Relaxed point defects in GeO2 (P3121)

Each is one defect in a periodic cell, named by the atoms that it adds and removes. Nearby atoms may have rearranged, and its site needn't be the most stable one. Unless it was free, the lattice is the bulk crystal's, which may come from another functional.

One interstitial Ag atom (AgGe18O36), relaxed in r2SCAN with the lattice free:
55
Lattice="0.0221 -0.0128 11.3946 7.5764 4.2538 -11.3846 -0.104 8.6883 11.3846" pbc="T T T"
O 5.804 3.841 -5.155
Ge 4.738 4.288 -3.84
Ge 7.34 8.567 -3.784
O 3.707 2.957 -3.371
O 6.29 7.251 -3.318
O 5.673 4.694 -2.414
Ge 6.354 6.217 -1.904
O 2.959 2.667 -0.607
O 5.495 6.917 -0.545
Ge 3.859 6.631 0.013
O 5.962 3.925 0.472
O 6.084 9.927 1.217
O 1.387 1.382 1.367
O 3.801 5.496 1.367
Ge 7.114 8.665 1.795
Ge 4.978 4.288 1.869
O 4.101 2.846 2.419
O 6.195 7.303 2.387
Ag 1.985 3.443 2.829
O 5.895 4.706 3.295
Ge 6.413 6.292 3.816
O 0.5 1.894 4.292
O 2.856 6.042 4.291
O 5.552 10.234 4.442
O 3.082 2.554 5.14
O 5.471 6.902 5.15
Ge 3.81 6.66 5.646
Ge 1.429 2.343 5.734
Ge 6.405 11 5.779
O 3.239 8.219 6.204
O 0.826 3.898 6.265
O 1.257 1.187 7.03
O 3.717 5.559 7.005
O 6.359 9.899 7.13
Ge 2.204 8.613 7.563
O 1.225 7.262 8.072
O 0.704 4.691 9.03
O 3.131 9.075 8.976
Ge 3.746 10.642 9.443
Ge 1.341 6.25 9.499
O 5.412 10.445 9.923
O 0.418 1.672 10.023
O 2.974 5.988 10.049
O 0.421 6.949 10.814
Ge 1.333 2.398 11.319
Ge 6.342 11.036 11.275
O 0.689 3.936 11.914
O 3.261 8.178 11.903
Ge 2.261 8.69 13.238
O 1.147 7.448 13.758
O 0.433 4.963 14.634
O 3.245 9.006 14.666
Ge 1.243 6.444 15.184
Ge 3.966 10.483 15.258
O 0.437 7.115 16.581
